Relaxed structures: P41212 Ti5Si4(100) on Fm-3m Li2S(111)

1 cell of Ti5Si4(100) on 6 of Li2S(111), with [010] along [1-21]; the film is strained by +3.8% and −1.1% in the plane and −0.8% along its normal. The learned potential PET-MAD placed the film on the substrate, for up to three pairs of terminations. DFT then relaxed up to 6 Å on each side of the interface, with the rest of the substrate held and the rest of the film rigid, and the same atoms of each slab alone.

The interface (72 Li, 36 S, 32 Si and 40 Ti atoms), relaxed in r2SCAN+rVV10:
180
Lattice="0 6.9318 0 -12.0062 0 0 0 0 44.8" pbc="T T F"
Li -12.003 0.002 6.533
Li -8.001 0.002 6.533
Li -3.998 0.002 6.533
Li -10.002 3.468 6.533
Li -6 3.468 6.533
Li -1.997 3.468 6.533
S -10.002 1.157 7.194
S -6 1.157 7.194
S -1.997 1.157 7.194
S -12.003 4.623 7.194
S -8.001 4.623 7.194
S -3.998 4.623 7.194
Li -12.002 2.313 8.039
Li -8 2.313 8.039
Li -3.998 2.313 8.039
Li -10.001 5.779 8.039
Li -5.999 5.779 8.039
Li -1.997 5.779 8.039
Li -10.004 1.155 9.65
Li -6.002 1.155 9.65
Li -2 1.155 9.65
Li -8.003 4.621 9.65
Li -4.001 4.621 9.65
Li 0.001 4.621 9.65
S -8.003 2.311 10.478
S -4.001 2.311 10.478
S 0.001 2.311 10.478
S -10.004 5.777 10.478
S -6.002 5.777 10.478
S -2 5.777 10.478
Li -8.004 0 11.278
Li -4.002 0 11.278
Li 0 0 11.278
Li -10.005 3.466 11.278
Li -6.003 3.466 11.278
Li -2.001 3.466 11.278
Li -8.004 2.311 12.912
Li -4.002 2.311 12.912
Li 0 2.311 12.912
Li -10.005 5.777 12.912
Li -6.003 5.777 12.912
Li -2.001 5.777 12.912
S -8.004 0 13.729
S -4.002 0 13.729
S 0 0 13.729
S -10.005 3.466 13.729
S -6.003 3.466 13.729
S -2.001 3.466 13.729
Li -10.005 1.155 14.546
Li -6.003 1.155 14.546
Li -2.001 1.155 14.546
Li -8.004 4.621 14.546
Li -4.002 4.621 14.546
Li 0 4.621 14.546
Li -8.004 0 16.18
Li -4.002 0 16.18
Li 0 0 16.18
Li -10.005 3.466 16.18
Li -6.003 3.466 16.18
Li -2.001 3.466 16.18
S -10.005 1.155 16.997
S -6.003 1.155 16.997
S -2.001 1.155 16.997
S -8.004 4.621 16.997
S -4.002 4.621 16.997
S 0 4.621 16.997
Li -8.004 2.311 17.814
Li -4.002 2.311 17.814
Li 0 2.311 17.814
Li -10.005 5.777 17.814
Li -6.003 5.777 17.814
Li -2.001 5.777 17.814
Li -10.005 1.155 19.447
Li -6.003 1.155 19.447
Li -2.001 1.155 19.447
Li -8.004 4.621 19.447
Li -4.002 4.621 19.447
Li 0 4.621 19.447
S -0.004 2.349 20.241
S -9.971 5.77 20.248
S -2.042 5.753 20.238
S -8.02 2.322 20.279
S -3.99 2.277 20.311
S -5.995 5.798 20.309
Li -12.001 6.92 20.863
Li -8.011 0.044 21.105
Li -10.004 3.492 21.119
Li -5.996 3.458 21.075
Li -2.027 3.459 21.063
Li -3.996 6.911 21.07
Li -0.142 2.269 22.647
Li -2.011 5.785 22.67
Li -3.945 2.166 22.834
Li -7.979 2.409 22.78
Li -9.959 5.792 22.774
Li -5.981 5.82 22.771
S -0.026 6.899 23.119
S -5.996 3.456 23.44
S -7.999 0.146 23.618
S -1.983 3.413 23.607
S -9.949 3.555 23.701
S -3.915 6.832 23.886
Li -10.303 1.23 24.048
Li -4.04 4.49 24.114
Li -0.032 4.711 24.324
Li -7.688 4.779 24.536
Li -5.912 1.276 24.578
Li -1.406 0.39 24.909
Si -10.908 6.428 25.941
Ti -8.629 0.589 26.052
Ti -2.151 3.184 26.063
Ti -9.83 4.026 26.25
Ti -3.698 6.255 26.424
Si -4.595 3.783 26.483
Si -6.159 0.419 27.075
Ti -11.565 1.719 27.053
Ti -6.99 2.914 27.189
Si -7.817 5.461 27.247
Si -2.051 1.006 27.431
Ti -0.71 5.392 27.395
Si -9.243 2.074 28.027
Si -3.04 4.318 28.151
Ti -4.408 1.875 28.403
Ti -5.502 5.224 28.398
Ti -10.011 6.438 28.353
Si -11.028 3.761 28.527
Si -0.266 0.456 29.13
Ti -7.436 0.764 29.441
Ti -8.585 4.205 29.355
Ti -1.407 2.867 29.464
Ti -2.577 6.374 29.462
Si -6.286 3.193 29.71
Ti -10.4 1.752 30.441
Ti -11.509 5.316 30.409
Si -4.996 6.721 30.354
Ti -4.035 4.094 30.572
Si -3.285 1.501 30.756
Si -9.07 6.212 30.797
Si -7.983 2.786 31.37
Si -1.811 4.971 31.434
Ti -1.042 0.617 31.604
Ti -6.645 5.229 31.707
Ti -5.581 1.855 31.751
Si -0.088 3.257 31.787
Si -10.81 6.676 32.442
Ti -2.48 2.832 32.714
Ti -9.654 4.216 32.746
Ti -3.665 6.349 32.733
Ti -8.504 0.792 32.761
Si -4.793 3.893 33.032
Si -6.083 0.374 33.661
Ti -11.601 1.773 33.71
Ti -7.042 3.016 33.821
Ti -0.658 5.328 33.764
Si -7.804 5.6 34.025
Si -2.005 0.821 34.115
Si -9.281 2.169 34.668
Si -3.106 4.347 34.703
Ti -10.039 6.495 34.886
Ti -4.408 1.875 35.002
Si -11.007 3.856 35.101
Ti -5.508 5.262 35.085
Si -0.284 0.371 35.746
Ti -7.421 0.738 35.949
Ti -1.452 2.821 35.947
Ti -8.609 4.291 36.012
Ti -2.587 6.326 36.176
Si -6.287 3.161 36.257
Ti -10.501 1.832 36.882
Ti -11.437 5.282 37.082
Si -5.042 6.773 37.056
Ti -4.095 4.087 37.228
Si -9.14 6.432 37.398
Si -3.259 1.631 37.463
Si -8.019 2.638 37.889
Ti -6.792 5.055 37.9
Si -1.726 4.834 38.083
Ti -0.98 0.624 38.151
Ti -5.643 1.958 38.313
Si -0.175 3.075 38.312

The strained slab of P41212 Ti5Si4(100) alone (32 Si and 40 Ti atoms), relaxed in r2SCAN+rVV10:
72
Lattice="0 6.9318 0 -12.0062 0 0 0 0 25.6" pbc="T T F"
Si -10.9 6.378 6.486
Ti -8.717 0.69 6.852
Ti -2.093 3.132 6.973
Si -4.545 3.758 7.136
Ti -9.711 4.175 7.142
Ti -3.596 6.184 7.292
Si -6.135 0.453 7.67
Ti -11.535 1.647 7.722
Ti -6.983 2.948 7.898
Si -7.755 5.574 8.027
Ti -0.715 5.432 8.086
Si -2.01 0.988 8.211
Si -9.249 2.114 8.8
Si -3.052 4.273 8.92
Ti -10.03 6.453 9.022
Ti -4.413 1.845 9.126
Ti -5.463 5.229 9.107
Si -11.064 3.745 9.243
Si -0.253 0.452 9.871
Ti -7.428 0.753 10.125
Ti -8.595 4.238 10.083
Ti -1.407 2.855 10.209
Ti -2.58 6.362 10.191
Si -6.288 3.195 10.422
Ti -11.51 5.313 11.138
Si -5.006 6.717 11.078
Ti -10.407 1.762 11.181
Ti -4.044 4.085 11.31
Si -3.295 1.495 11.485
Si -9.087 6.242 11.504
Si -7.99 2.786 12.099
Si -1.817 4.971 12.162
Ti -1.048 0.617 12.332
Ti -6.651 5.229 12.435
Ti -5.587 1.854 12.479
Si -0.094 3.257 12.515
Si -10.816 6.675 13.17
Ti -2.486 2.832 13.443
Ti -8.51 0.792 13.489
Ti -9.66 4.216 13.474
Ti -3.671 6.348 13.461
Si -4.799 3.893 13.76
Si -6.089 0.374 14.39
Ti -11.607 1.773 14.439
Ti -7.048 3.016 14.549
Ti -0.664 5.327 14.492
Si -2.011 0.82 14.843
Si -7.81 5.6 14.753
Si -9.287 2.168 15.396
Si -3.112 4.347 15.431
Ti -10.046 6.495 15.614
Ti -4.414 1.875 15.73
Si -11.013 3.856 15.829
Ti -5.514 5.262 15.813
Si -0.29 0.371 16.475
Ti -7.427 0.738 16.677
Ti -1.459 2.821 16.675
Ti -8.615 4.29 16.74
Ti -2.593 6.326 16.904
Si -6.293 3.16 16.985
Ti -10.507 1.831 17.61
Ti -11.444 5.282 17.81
Si -5.048 6.772 17.784
Ti -4.101 4.087 17.956
Si -9.147 6.432 18.126
Si -3.265 1.631 18.191
Si -8.025 2.638 18.617
Ti -6.798 5.054 18.628
Si -1.733 4.833 18.811
Ti -0.987 0.624 18.879
Ti -5.649 1.958 19.042
Si -0.181 3.075 19.041

The interface (72 Li, 36 S, 32 Si and 40 Ti atoms), relaxed in r2SCAN+rVV10:
180
Lattice="0 6.9318 0 -12.0062 0 0 0 0 46.08" pbc="T T F"
Li -12.003 0.002 6.991
Li -8.001 0.002 6.991
Li -3.998 0.002 6.991
Li -10.002 3.468 6.991
Li -6 3.468 6.991
Li -1.997 3.468 6.991
S -10.002 1.157 7.651
S -6 1.157 7.651
S -1.997 1.157 7.651
S -12.003 4.623 7.651
S -8.001 4.623 7.651
S -3.998 4.623 7.651
Li -12.002 2.313 8.496
Li -8 2.313 8.496
Li -3.998 2.313 8.496
Li -10.001 5.779 8.496
Li -5.999 5.779 8.496
Li -1.997 5.779 8.496
Li -10.004 1.155 10.108
Li -6.002 1.155 10.108
Li -2 1.155 10.108
Li -8.003 4.621 10.108
Li -4.001 4.621 10.108
Li 0.001 4.621 10.108
S -8.003 2.311 10.935
S -4.001 2.311 10.935
S 0.001 2.311 10.935
S -10.004 5.777 10.935
S -6.002 5.777 10.935
S -2 5.777 10.935
Li -8.004 0 11.736
Li -4.002 0 11.736
Li 0 0 11.736
Li -10.005 3.466 11.736
Li -6.003 3.466 11.736
Li -2.001 3.466 11.736
Li -8.004 2.311 13.369
Li -4.002 2.311 13.369
Li 0 2.311 13.369
Li -10.005 5.777 13.369
Li -6.003 5.777 13.369
Li -2.001 5.777 13.369
S -8.004 0 14.186
S -4.002 0 14.186
S 0 0 14.186
S -10.005 3.466 14.186
S -6.003 3.466 14.186
S -2.001 3.466 14.186
Li -10.005 1.155 15.003
Li -6.003 1.155 15.003
Li -2.001 1.155 15.003
Li -8.004 4.621 15.003
Li -4.002 4.621 15.003
Li 0 4.621 15.003
Li -8.004 0 16.637
Li -4.002 0 16.637
Li 0 0 16.637
Li -10.005 3.466 16.637
Li -6.003 3.466 16.637
Li -2.001 3.466 16.637
S -10.005 1.155 17.454
S -6.003 1.155 17.454
S -2.001 1.155 17.454
S -8.004 4.621 17.454
S -4.002 4.621 17.454
S 0 4.621 17.454
Li -8.004 2.311 18.271
Li -4.002 2.311 18.271
Li 0 2.311 18.271
Li -10.005 5.777 18.271
Li -6.003 5.777 18.271
Li -2.001 5.777 18.271
Li -10.005 1.155 19.905
Li -6.003 1.155 19.905
Li -2.001 1.155 19.905
Li -8.004 4.621 19.905
Li -4.002 4.621 19.905
Li 0 4.621 19.905
S -8.029 2.315 20.683
S -0.019 2.336 20.75
S -10.01 5.741 20.7
S -5.974 5.796 20.686
S -3.984 2.306 20.755
S -2.03 5.779 20.76
Li -10.012 3.428 21.526
Li -6.009 3.466 21.469
Li -8.014 6.928 21.461
Li -0.004 6.927 21.486
Li -3.994 0.028 21.56
Li -2.029 3.499 21.577
Li -7.987 2.267 23.116
Li -9.982 5.701 23.129
Li -6.085 5.799 23.076
Li -0.01 2.316 23.211
Li -4.056 2.338 23.274
Li -1.99 5.874 23.289
S -11.989 0.003 23.827
S -6.065 3.475 23.806
S -7.977 6.891 23.82
S -10.029 3.324 24.187
S -2.095 3.578 24.18
S -3.976 0.143 24.279
Li -9.938 0.9 24.597
Li -4.309 4.745 24.616
Li -7.844 4.638 24.805
Li -6.242 1.268 24.956
Li -1.628 1.225 25.117
Li -11.849 4.885 25.125
Ti -2.49 3.998 26.567
Ti -9.966 2.912 26.71
Ti -3.781 0.132 26.796
Si -9.091 5.334 26.933
Si -10.668 0.137 26.993
Si -4.915 4.646 27.133
Si -5.983 1.619 27.586
Si -0.17 3.754 27.583
Si -2.026 1.876 27.844
Ti -1.006 6.24 27.785
Ti -8.335 0.633 27.868
Ti -7.384 3.948 28.107
Si -3.19 5.284 28.67
Ti -11.571 1.574 28.863
Ti -5.489 6.391 28.961
Ti -4.329 2.878 29.059
Ti -10.398 5 29.127
Si -9.241 2.561 29.221
Si -7.932 6.019 29.844
Ti -2.445 0.457 29.893
Ti -1.33 4.005 29.981
Ti -6.954 1.723 30.074
Si -6.204 4.328 30.325
Si -0.036 6.524 30.318
Si -10.924 2.976 30.9
Si -4.732 0.824 30.954
Ti -3.968 5.162 31.142
Ti -9.574 0.556 31.204
Si -2.99 2.504 31.334
Ti -8.523 3.94 31.254
Si -1.731 6.045 31.959
Ti -5.407 2.957 32.231
Ti -6.592 6.372 32.25
Ti -0.575 1.573 32.263
Ti -11.431 4.997 32.278
Si -7.72 1.896 32.549
Ti -2.505 4.003 33.239
Si -9.032 5.404 33.204
Ti -3.585 0.459 33.286
Ti -9.976 2.772 33.384
Si -10.728 0.187 33.564
Si -4.917 4.947 33.624
Si -6 1.463 34.198
Si -0.212 3.649 34.224
Ti -0.968 6.229 34.397
Ti -7.338 3.916 34.519
Ti -8.425 0.54 34.573
Si -1.918 1.929 34.623
Si -3.205 5.354 35.298
Ti -11.514 1.577 35.525
Ti -10.345 5.019 35.481
Ti -4.337 2.899 35.602
Ti -5.509 6.409 35.623
Si -9.191 2.604 35.839
Si -7.967 5.914 36.456
Ti -2.388 0.459 36.583
Ti -1.354 3.985 36.565
Ti -6.948 1.693 36.666
Si -11.984 6.418 36.792
Si -6.179 4.269 36.896
Si -10.932 3.133 37.502
Ti -9.638 0.637 37.586
Si -4.674 0.815 37.658
Ti -3.922 5.116 37.799
Ti -8.47 3.838 37.967
Si -3.063 2.613 38.06
Ti -0.49 1.37 38.431
Si -1.488 5.885 38.557
Ti -6.626 6.357 38.55
Ti -11.033 5.283 38.756
Ti -5.628 2.891 38.858
Si -7.82 1.636 39.155

The strained slab of P41212 Ti5Si4(100) alone (32 Si and 40 Ti atoms), relaxed in r2SCAN+rVV10:
72
Lattice="0 6.9318 0 -12.0062 0 0 0 0 25.6" pbc="T T F"
Ti -2.593 4.1 6.535
Si -9.146 5.258 6.583
Si -10.675 0.086 6.719
Ti -9.962 2.782 6.724
Ti -3.752 0.318 6.965
Si -4.961 4.807 6.961
Si -0.216 3.738 7.394
Si -6.076 1.671 7.456
Ti -1.009 6.219 7.63
Ti -8.379 0.537 7.764
Si -1.988 2.009 7.81
Ti -7.458 3.999 7.973
Si -3.226 5.319 8.594
Ti -11.535 1.533 8.694
Ti -4.366 2.918 8.921
Ti -10.418 4.971 8.939
Ti -5.537 6.442 8.854
Si -9.246 2.533 9.126
Ti -2.465 0.484 9.769
Ti -1.365 3.992 9.843
Si -7.972 6.015 9.753
Ti -6.978 1.734 9.975
Si -6.234 4.34 10.206
Si -0.056 6.503 10.173
Si -10.962 2.979 10.766
Si -4.755 0.836 10.852
Ti -3.998 5.169 11.038
Ti -9.61 0.559 11.09
Ti -8.554 3.934 11.144
Si -3.02 2.514 11.217
Si -1.76 6.049 11.844
Ti -0.604 1.577 12.148
Ti -5.436 2.961 12.117
Ti -6.621 6.376 12.135
Ti -11.46 5.001 12.164
Si -7.749 1.9 12.434
Ti -2.534 4.007 13.125
Si -9.061 5.408 13.089
Ti -3.614 0.463 13.172
Ti -10.005 2.776 13.269
Si -10.757 0.191 13.45
Si -4.946 4.951 13.509
Si -6.029 1.467 14.083
Si -0.241 3.653 14.109
Ti -0.997 6.233 14.283
Ti -7.367 3.92 14.404
Ti -8.454 0.544 14.458
Si -1.947 1.933 14.508
Si -3.234 5.358 15.183
Ti -11.543 1.581 15.41
Ti -10.374 5.023 15.367
Ti -4.366 2.903 15.487
Ti -5.538 6.413 15.508
Si -9.22 2.608 15.725
Si -7.997 5.918 16.341
Ti -2.417 0.463 16.468
Ti -1.383 3.989 16.451
Ti -6.977 1.697 16.552
Si -0.006 6.423 16.677
Si -6.208 4.273 16.782
Si -10.961 3.137 17.387
Ti -9.667 0.641 17.471
Si -4.703 0.819 17.543
Ti -3.951 5.12 17.685
Si -3.092 2.617 17.945
Ti -8.499 3.842 17.852
Ti -0.519 1.374 18.317
Si -1.517 5.889 18.442
Ti -6.655 6.361 18.436
Ti -11.062 5.287 18.642
Ti -5.657 2.895 18.744
Si -7.849 1.64 19.041

The interface (72 Li, 36 S, 32 Si and 40 Ti atoms), relaxed in r2SCAN+rVV10:
180
Lattice="0 6.9318 0 -12.0062 0 0 0 0 46.08" pbc="T T F"
Li -12.003 0.002 6.644
Li -8.001 0.002 6.644
Li -3.998 0.002 6.644
Li -10.002 3.468 6.644
Li -6 3.468 6.644
Li -1.997 3.468 6.644
S -10.002 1.157 7.305
S -6 1.157 7.305
S -1.997 1.157 7.305
S -12.003 4.623 7.305
S -8.001 4.623 7.305
S -3.998 4.623 7.305
Li -12.002 2.313 8.15
Li -8 2.313 8.15
Li -3.998 2.313 8.15
Li -10.001 5.779 8.15
Li -5.999 5.779 8.15
Li -1.997 5.779 8.15
Li -10.004 1.155 9.761
Li -6.002 1.155 9.761
Li -2 1.155 9.761
Li -8.003 4.621 9.761
Li -4.001 4.621 9.761
Li 0.001 4.621 9.761
S -8.003 2.311 10.589
S -4.001 2.311 10.589
S 0.001 2.311 10.589
S -10.004 5.777 10.589
S -6.002 5.777 10.589
S -2 5.777 10.589
Li -8.004 0 11.389
Li -4.002 0 11.389
Li 0 0 11.389
Li -10.005 3.466 11.389
Li -6.003 3.466 11.389
Li -2.001 3.466 11.389
Li -8.004 2.311 13.023
Li -4.002 2.311 13.023
Li 0 2.311 13.023
Li -10.005 5.777 13.023
Li -6.003 5.777 13.023
Li -2.001 5.777 13.023
S -8.004 0 13.84
S -4.002 0 13.84
S 0 0 13.84
S -10.005 3.466 13.84
S -6.003 3.466 13.84
S -2.001 3.466 13.84
Li -10.005 1.155 14.657
Li -6.003 1.155 14.657
Li -2.001 1.155 14.657
Li -8.004 4.621 14.657
Li -4.002 4.621 14.657
Li 0 4.621 14.657
Li -8.004 0 16.291
Li -4.002 0 16.291
Li 0 0 16.291
Li -10.005 3.466 16.291
Li -6.003 3.466 16.291
Li -2.001 3.466 16.291
S -10.005 1.155 17.108
S -6.003 1.155 17.108
S -2.001 1.155 17.108
S -8.004 4.621 17.108
S -4.002 4.621 17.108
S 0 4.621 17.108
Li -8.004 2.311 17.924
Li -4.002 2.311 17.924
Li 0 2.311 17.924
Li -10.005 5.777 17.924
Li -6.003 5.777 17.924
Li -2.001 5.777 17.924
Li -10.005 1.155 19.558
Li -6.003 1.155 19.558
Li -2.001 1.155 19.558
Li -8.004 4.621 19.558
Li -4.002 4.621 19.558
Li 0 4.621 19.558
S -12 2.333 20.345
S -2.022 5.762 20.32
S -7.994 2.311 20.416
S -4.012 2.309 20.39
S -9.989 5.763 20.371
S -6.007 5.751 20.406
Li -0.027 6.917 21.046
Li -3.994 0.013 21.207
Li -9.997 3.448 21.18
Li -5.976 3.433 21.242
Li -2.041 3.48 21.192
Li -7.988 6.926 21.16
Li -0.208 2.263 22.723
Li -5.826 5.684 22.849
Li -2.103 5.727 22.772
Li -10.032 5.766 22.827
Li -7.895 2.344 22.901
Li -3.958 2.278 22.909
S -0.122 6.927 23.363
S -7.998 0.043 23.604
S -3.968 6.868 23.634
S -2.014 3.442 23.675
S -9.931 3.458 23.695
S -5.949 3.381 23.883
Li -10.252 1.158 24.06
Li -0.081 4.605 24.217
Li -5.833 1.035 24.506
Li -7.744 4.725 24.459
Li -2.048 1.069 24.613
Li -3.9 4.6 24.88
Si -10.831 6.093 25.852
Ti -8.561 0.28 25.977
Ti -9.729 3.789 26.168
Ti -11.516 1.301 26.948
Si -6.136 0.132 27.004
Ti -6.881 2.623 26.973
Si -7.691 5.167 27.168
Ti -0.606 5.08 27.335
Si -1.919 0.625 27.423
Si -9.158 1.752 27.905
Si -3.097 3.727 27.877
Ti -5.374 4.842 28.253
Ti -9.947 6.086 28.268
Ti -4.412 1.354 28.429
Si -10.982 3.385 28.386
Si -0.222 0.089 29.056
Ti -8.523 3.85 29.24
Ti -7.401 0.374 29.346
Ti -2.521 5.877 29.29
Ti -1.362 2.502 29.366
Si -6.231 2.815 29.536
Si -4.94 6.297 30.224
Ti -10.33 1.37 30.332
Ti -11.444 4.93 30.285
Ti -3.971 3.661 30.432
Si -3.209 1.047 30.669
Si -9.004 5.819 30.693
Si -7.922 2.396 31.231
Si -1.742 4.553 31.301
Ti -0.976 0.214 31.506
Ti -5.524 1.452 31.606
Ti -6.574 4.813 31.555
Si -0.011 2.855 31.663
Si -10.733 6.273 32.318
Ti -8.427 0.39 32.637
Ti -2.403 2.43 32.59
Ti -9.577 3.814 32.622
Ti -3.588 5.946 32.609
Si -4.716 3.491 32.908
Ti -11.507 1.383 33.598
Ti -0.581 4.928 33.645
Si -6.028 6.914 33.563
Ti -6.972 2.615 33.743
Si -7.734 5.195 33.919
Si -1.906 0.428 33.983
Si -3.006 3.93 34.549
Si -9.205 1.771 34.565
Ti -9.965 6.101 34.781
Ti -4.341 1.473 34.861
Ti -5.429 4.845 34.937
Si -10.924 3.463 34.991
Si -0.199 6.921 35.661
Ti -7.354 0.349 35.851
Ti -1.373 2.448 35.91
Ti -8.529 3.898 35.943
Ti -2.513 5.901 35.993
Si -6.208 2.77 36.182
Ti -10.414 1.467 36.792
Si -4.995 6.383 36.859
Ti -3.943 3.688 37.017
Ti -11.32 4.877 36.973
Si -3.208 1.11 37.228
Si -9.064 6.048 37.302
Si -7.906 2.231 37.79
Ti -6.598 4.64 37.94
Si -1.613 4.535 38.026
Ti -0.949 0.221 38.12
Ti -5.484 1.599 38.322
Si -0.122 2.672 38.337
Ti -3.533 5.943 38.887
Ti -2.617 2.432 39.193
Si -4.765 3.762 39.508

The strained slab of P41212 Ti5Si4(100) alone (32 Si and 40 Ti atoms), relaxed in r2SCAN+rVV10:
72
Lattice="0 6.9318 0 -12.0062 0 0 0 0 26.88" pbc="T T F"
Si -10.783 5.945 6.472
Ti -8.635 0.337 6.864
Ti -9.539 3.781 7.15
Si -6.139 0.132 7.749
Ti -11.477 1.168 7.696
Ti -6.955 2.574 7.904
Si -7.631 5.207 8.044
Ti -0.614 5.126 8.098
Si -1.888 0.568 8.243
Si -3.068 3.673 8.738
Si -9.197 1.705 8.812
Ti -5.316 4.834 9.041
Ti -9.958 6.046 9.021
Ti -4.42 1.338 9.242
Si -11.019 3.35 9.177
Si -0.207 0.053 9.873
Ti -8.54 3.83 10.071
Ti -2.509 5.847 10.117
Ti -7.387 0.344 10.155
Ti -1.356 2.447 10.191
Si -6.227 2.812 10.38
Si -4.938 6.273 11.041
Ti -11.444 4.896 11.109
Ti -10.344 1.331 11.182
Ti -3.973 3.639 11.27
Si -3.216 1.021 11.493
Si -9.021 5.811 11.498
Si -7.928 2.374 12.072
Si -1.74 4.523 12.131
Ti -0.976 0.187 12.329
Ti -5.53 1.427 12.432
Ti -6.578 4.794 12.393
Si -0.017 2.827 12.491
Si -10.739 6.245 13.146
Ti -2.409 2.402 13.418
Ti -9.584 3.786 13.449
Ti -3.594 5.918 13.437
Ti -8.433 0.362 13.465
Si -4.722 3.463 13.736
Ti -11.513 1.355 14.426
Si -6.034 6.886 14.391
Ti -0.587 4.9 14.473
Ti -6.979 2.587 14.571
Si -7.74 5.167 14.747
Si -1.913 0.4 14.811
Si -9.211 1.743 15.393
Si -3.012 3.902 15.377
Ti -9.971 6.073 15.609
Ti -4.347 1.445 15.689
Si -10.93 3.435 15.819
Ti -5.435 4.817 15.765
Si -0.205 6.893 16.489
Ti -7.36 0.321 16.679
Ti -1.379 2.42 16.738
Ti -8.535 3.87 16.771
Ti -2.519 5.873 16.821
Si -6.214 2.742 17.009
Ti -10.42 1.439 17.62
Si -5.001 6.355 17.687
Ti -3.949 3.66 17.845
Ti -11.326 4.849 17.801
Si -3.214 1.082 18.056
Si -9.07 6.019 18.13
Si -7.912 2.203 18.618
Ti -6.604 4.612 18.768
Ti -0.955 0.193 18.948
Si -1.619 4.507 18.853
Ti -5.49 1.571 19.15
Si -0.129 2.644 19.165
Ti -3.539 5.915 19.715
Ti -2.623 2.404 20.021
Si -4.771 3.734 20.336
